Relaxed point defects in ZnS (P63mc)

Each is one defect in a periodic cell, named by the atoms that it adds and removes. Nearby atoms may have rearranged, and its site needn't be the most stable one. Unless it was free, the lattice is the bulk crystal's, which may come from another functional.

P in place of one S atom (PS23Zn24, charge +1), relaxed in r2SCAN:
48
Lattice="7.6135 0 -6.2438 -3.8067 6.5935 -6.2438 3.8067 6.5935 6.2438" pbc="T T T"
Zn 3.797 4.463 -9.371
Zn 1.636 7.595 -9.239
S 3.798 4.399 -7.046
S 1.958 7.695 -7.017
S 5.726 7.701 -7.016
Zn 1.899 5.479 -6.263
Zn 5.701 5.505 -6.268
Zn 0.03 8.759 -6.215
Zn 3.859 8.796 -6.202
P 8.129 2.702 -4.017
S 3.801 2.226 -3.934
S 1.921 5.483 -3.939
S -1.947 5.571 -3.944
S 5.6 5.594 -3.925
S 0.196 8.655 -3.898
S 3.838 8.835 -3.872
S 7.606 8.832 -3.909
S 5.704 12.142 -3.933
Zn -0.028 4.479 -3.234
Zn 1.899 1.11 -3.106
Zn 3.776 4.405 -3.106
Zn 5.714 7.747 -3.074
Zn -1.808 7.759 -3.115
Zn 0.008 10.804 -3.111
Zn 3.755 11.027 -3.13
Zn 2.038 7.617 -3.039
Zn 9.541 8.203 -2.946
Zn 7.153 4.396 -2.84
S -0.08 4.417 -0.93
S 1.931 1.119 -0.811
S 3.813 4.357 -0.785
S 5.718 7.694 -0.759
S -0.009 10.966 -0.793
S 3.783 11.003 -0.798
S 1.923 7.6 -0.696
S 9.566 7.718 -0.741
S 7.555 4.436 -0.629
Zn 1.837 5.347 -0.063
Zn 0.06 2.29 -0.005
Zn 9.53 5.488 -0.039
Zn 0.027 8.766 -0.014
Zn 3.799 8.798 -0.041
Zn 7.617 8.802 -0.022
Zn 1.878 12.117 -0.03
Zn 5.626 5.525 0.079
S 1.66 4.637 2.205
S 3.842 8.825 2.296
S 5.606 5.511 2.386

P in place of one S atom (PS23Zn24, charge +3), relaxed in r2SCAN:
48
Lattice="7.6135 0 -6.2438 -3.8067 6.5935 -6.2438 3.8067 6.5935 6.2438" pbc="T T T"
Zn 3.789 4.419 -9.335
Zn 1.481 7.445 -9.218
S 3.79 4.381 -7.024
S 1.949 7.67 -7.038
S 5.724 7.72 -6.982
Zn 5.667 5.509 -6.293
Zn -1.925 5.514 -6.247
Zn 1.903 5.466 -6.239
Zn 0.082 8.774 -6.243
Zn 3.822 8.788 -6.235
Zn 5.74 12.08 -6.249
P 8.456 2.646 -4.226
S 3.764 2.206 -3.895
S 1.936 5.468 -3.92
S -1.966 5.557 -3.924
S 5.607 5.555 -3.948
S 0.172 8.675 -3.908
S 3.784 8.833 -3.913
S 7.565 8.797 -3.891
S 5.697 12.061 -3.93
Zn -0.023 4.462 -3.264
Zn 1.838 1.13 -3.079
Zn 3.777 4.375 -3.067
Zn 2.023 7.594 -3.053
Zn 5.643 7.756 -3.081
Zn 3.753 10.999 -3.1
Zn -1.724 7.651 -2.995
Zn 0.134 10.804 -3.031
Zn 9.501 8.237 -2.92
Zn 7.336 4.799 -2.834
S -0.099 4.455 -0.951
S 3.819 4.374 -0.75
S 5.694 7.697 -0.773
S -0.007 10.972 -0.765
S 3.778 11.015 -0.777
S 1.923 1.144 -0.734
S 7.574 4.443 -0.673
S 1.907 7.653 -0.721
S 9.523 7.714 -0.72
Zn 1.834 5.421 -0.234
Zn -0.032 2.326 -0.13
Zn 0.023 8.783 0.025
Zn 3.799 8.806 -0.033
Zn 7.57 8.8 0.018
Zn 5.641 5.551 0.086
S 1.695 4.528 2.125
S 3.798 8.814 2.305
S 5.632 5.527 2.399

P in place of one S atom (PS23Zn24, charge +2, atomic moments summing to 0.6 μB), relaxed in r2SCAN:
48
Lattice="7.6135 0 -6.2438 -3.8067 6.5935 -6.2438 3.8067 6.5935 6.2438" pbc="T T T"
Zn 3.799 4.442 -9.354
Zn 1.504 7.477 -9.212
S 3.79 4.388 -7.037
S 1.938 7.679 -7.022
S 5.723 7.711 -6.986
Zn -1.932 5.525 -6.262
Zn 1.896 5.466 -6.25
Zn 5.677 5.505 -6.284
Zn 0.033 8.761 -6.219
Zn 3.831 8.783 -6.216
P 8.297 2.731 -4.104
S 3.781 2.215 -3.917
S 1.929 5.474 -3.931
S -1.963 5.58 -3.935
S 5.609 5.566 -3.939
S 0.19 8.662 -3.897
S 3.823 8.817 -3.893
S 7.594 8.813 -3.896
S 5.693 12.082 -3.937
Zn -0.032 4.478 -3.256
Zn 1.864 1.122 -3.09
Zn 3.778 4.388 -3.09
Zn 5.693 7.748 -3.073
Zn 0.092 10.797 -3.065
Zn 3.754 10.993 -3.111
Zn 2.035 7.605 -3.049
Zn -1.751 7.717 -3.034
Zn 7.292 4.624 -2.855
Zn 9.523 8.219 -2.923
S -0.096 4.444 -0.947
S 1.908 1.134 -0.778
S 3.817 4.359 -0.773
S 5.706 7.69 -0.763
S -0.01 10.968 -0.778
S 3.774 11.006 -0.785
S 7.564 4.429 -0.66
S 1.919 7.633 -0.711
S 9.542 7.72 -0.721
Zn 1.836 5.394 -0.175
Zn 0.011 2.322 -0.075
Zn 9.536 5.488 -0.027
Zn 0.029 8.774 0.009
Zn 3.801 8.801 -0.032
Zn 7.589 8.801 -0.004
Zn 5.632 5.532 0.081
S 1.714 4.598 2.137
S 3.816 8.822 2.304
S 5.628 5.516 2.391

P in place of one S atom (PS47Zn48, charge -1), relaxed in r2SCAN:
96
Lattice="0 0 12.4877 11.4202 6.5935 0 0 13.1869 0" pbc="T T T"
Zn -0.001 2.2 0.047
Zn 1.886 5.486 0.01
Zn 5.706 5.493 0.017
Zn 9.514 5.513 0.013
Zn 3.807 8.79 0.019
Zn 7.629 8.781 0.01
Zn 1.907 12.11 0.009
Zn 5.714 12.087 0.015
Zn 9.53 12.083 0.014
Zn 3.796 15.377 0.014
Zn 7.615 15.386 0.017
Zn 11.419 15.392 0.015
P 0 2.196 2.313
S 1.904 5.522 2.338
S 5.706 5.493 2.349
S 7.589 8.782 2.338
S 1.925 12.075 2.337
S 5.712 12.085 2.347
S 9.516 12.116 2.341
S 3.834 15.375 2.341
S 7.613 15.387 2.348
S 11.419 15.388 2.347
S 9.496 18.667 2.341
S 3.808 8.792 2.35
Zn 1.842 1.136 3.088
Zn 0 4.322 3.087
Zn 3.788 4.387 3.104
Zn 7.613 4.396 3.131
Zn 1.904 7.694 3.128
Zn 5.709 7.693 3.13
Zn 9.576 7.728 3.085
Zn 0.001 11.009 3.102
Zn 3.804 10.989 3.129
Zn 7.63 10.981 3.103
Zn 5.712 14.285 3.129
Zn 9.514 14.288 3.129
S 0 4.417 5.466
S 3.806 4.397 5.455
S 7.608 4.394 5.471
S 1.905 7.703 5.471
S 5.703 7.688 5.471
S 9.496 7.681 5.464
S 0 10.99 5.453
S 3.813 10.985 5.471
S 7.615 10.991 5.453
S 1.924 14.278 5.466
S 5.717 14.282 5.472
S 9.514 14.295 5.472
Zn 3.805 2.197 6.247
Zn 1.9 5.495 6.245
Zn 9.518 5.5 6.244
Zn 7.617 8.79 6.241
Zn 11.419 8.79 6.195
Zn 1.904 12.094 6.242
Zn 9.523 12.087 6.245
Zn 5.705 5.491 6.256
Zn 0 8.799 6.254
Zn 3.809 8.792 6.262
Zn 5.716 12.085 6.255
Zn 7.613 15.387 6.261
S 0.002 2.2 8.55
S 3.817 2.204 8.583
S 1.914 5.501 8.58
S 5.712 5.497 8.595
S 0 8.79 8.593
S 3.806 8.791 8.599
S 7.605 8.798 8.579
S 1.904 12.08 8.579
S 5.707 12.09 8.593
S 9.508 12.093 8.582
S 7.614 15.385 8.597
S 9.518 18.671 8.582
Zn 1.903 1.101 9.344
Zn 0.001 4.396 9.343
Zn 9.519 7.694 9.342
Zn 3.806 4.396 9.382
Zn 7.615 4.397 9.382
Zn 1.901 7.689 9.385
Zn 5.713 7.694 9.383
Zn 0.002 10.991 9.382
Zn 3.803 10.991 9.383
Zn 7.613 10.989 9.382
Zn 5.708 14.287 9.383
Zn 9.517 14.283 9.382
S 3.806 4.395 11.711
S 7.608 4.394 11.711
S 1.902 7.698 11.714
S 5.706 7.691 11.712
S 9.507 7.686 11.661
S -0.001 10.995 11.711
S 3.811 10.985 11.712
S 7.614 10.989 11.711
S 11.417 11.005 11.663
S 1.915 14.284 11.664
S 5.715 14.285 11.712
S 9.517 14.292 11.711

P in place of one S atom (PS47Zn48, atomic moments summing to 0.6 μB), relaxed in r2SCAN:
96
Lattice="0 0 12.4877 11.4202 6.5935 0 0 13.1869 0" pbc="T T T"
Zn 0.004 2.194 0.006
Zn 5.709 5.495 0.009
Zn 3.806 8.789 0.01
Zn 7.626 8.787 0.005
Zn 5.709 12.085 0.007
Zn 9.531 12.08 0.001
Zn 7.614 15.387 0.01
Zn 11.418 15.387 0.011
S 3.81 2.206 2.315
S 1.918 5.53 2.328
S 5.712 5.49 2.345
S -0.001 8.79 2.346
S 3.806 8.811 2.346
S 7.608 8.782 2.346
P 11.376 8.796 2.298
S 1.883 12.123 2.323
S 5.707 12.086 2.344
S 9.546 12.06 2.342
S 7.607 15.364 2.347
S 9.497 18.651 2.333
Zn 1.93 1.125 3.146
Zn 0.069 4.366 3.146
Zn 3.799 4.404 3.117
Zn 1.907 7.705 3.138
Zn 5.707 7.689 3.135
Zn 9.552 7.676 3.114
Zn 3.795 11.004 3.13
Zn 7.622 10.983 3.122
Zn 5.703 14.281 3.135
Zn 9.522 14.272 3.131
Zn 7.611 17.569 3.134
Zn 11.411 17.588 3.118
S 1.898 1.098 5.466
S 0 4.417 5.479
S 3.807 4.403 5.454
S 1.899 7.7 5.468
S 5.702 7.695 5.468
S 9.495 7.676 5.463
S 3.801 10.992 5.461
S 7.608 10.988 5.461
S 5.706 14.285 5.465
S 9.514 14.289 5.464
S 7.608 17.578 5.468
S 11.413 17.583 5.454
Zn 3.804 2.208 6.234
Zn 11.39 8.799 6.214
Zn 1.894 12.08 6.245
Zn 1.908 5.501 6.254
Zn 5.711 5.496 6.255
Zn 9.512 5.492 6.254
Zn 3.803 8.793 6.257
Zn 7.612 8.788 6.252
Zn 5.708 12.087 6.254
Zn 9.508 12.092 6.252
Zn 7.611 15.385 6.256
Zn 11.417 15.389 6.254
S -0.001 2.197 8.55
S 3.81 2.201 8.568
S 1.913 5.499 8.581
S 5.712 5.495 8.587
S 3.803 8.793 8.589
S 7.6 8.796 8.582
S 1.899 12.077 8.573
S 5.705 12.088 8.586
S 9.505 12.093 8.582
S 7.612 15.381 8.588
S 11.418 15.384 8.587
S 9.513 18.667 8.582
Zn -0.001 4.396 9.332
Zn 9.515 7.69 9.328
Zn 1.902 14.283 9.327
Zn 3.808 4.393 9.372
Zn 1.9 7.693 9.375
Zn 5.706 7.691 9.379
Zn 3.803 10.989 9.373
Zn 7.609 10.989 9.378
Zn 5.706 14.286 9.371
Zn 9.516 14.286 9.378
Zn 7.61 17.579 9.378
Zn 11.416 17.58 9.376
S 1.902 1.097 11.655
S 3.804 4.399 11.705
S 7.611 4.394 11.709
S 1.899 7.7 11.707
S 5.71 7.694 11.712
S 9.509 7.689 11.657
S 3.803 10.986 11.708
S 7.612 10.991 11.712
S 11.418 10.993 11.661
S 5.714 14.282 11.705
S 9.515 14.285 11.713
S 11.416 17.58 11.706
Zn 3.796 2.192 12.452
Zn 1.886 5.492 12.474
Zn 9.516 5.509 12.482
Zn 1.9 12.102 12.461
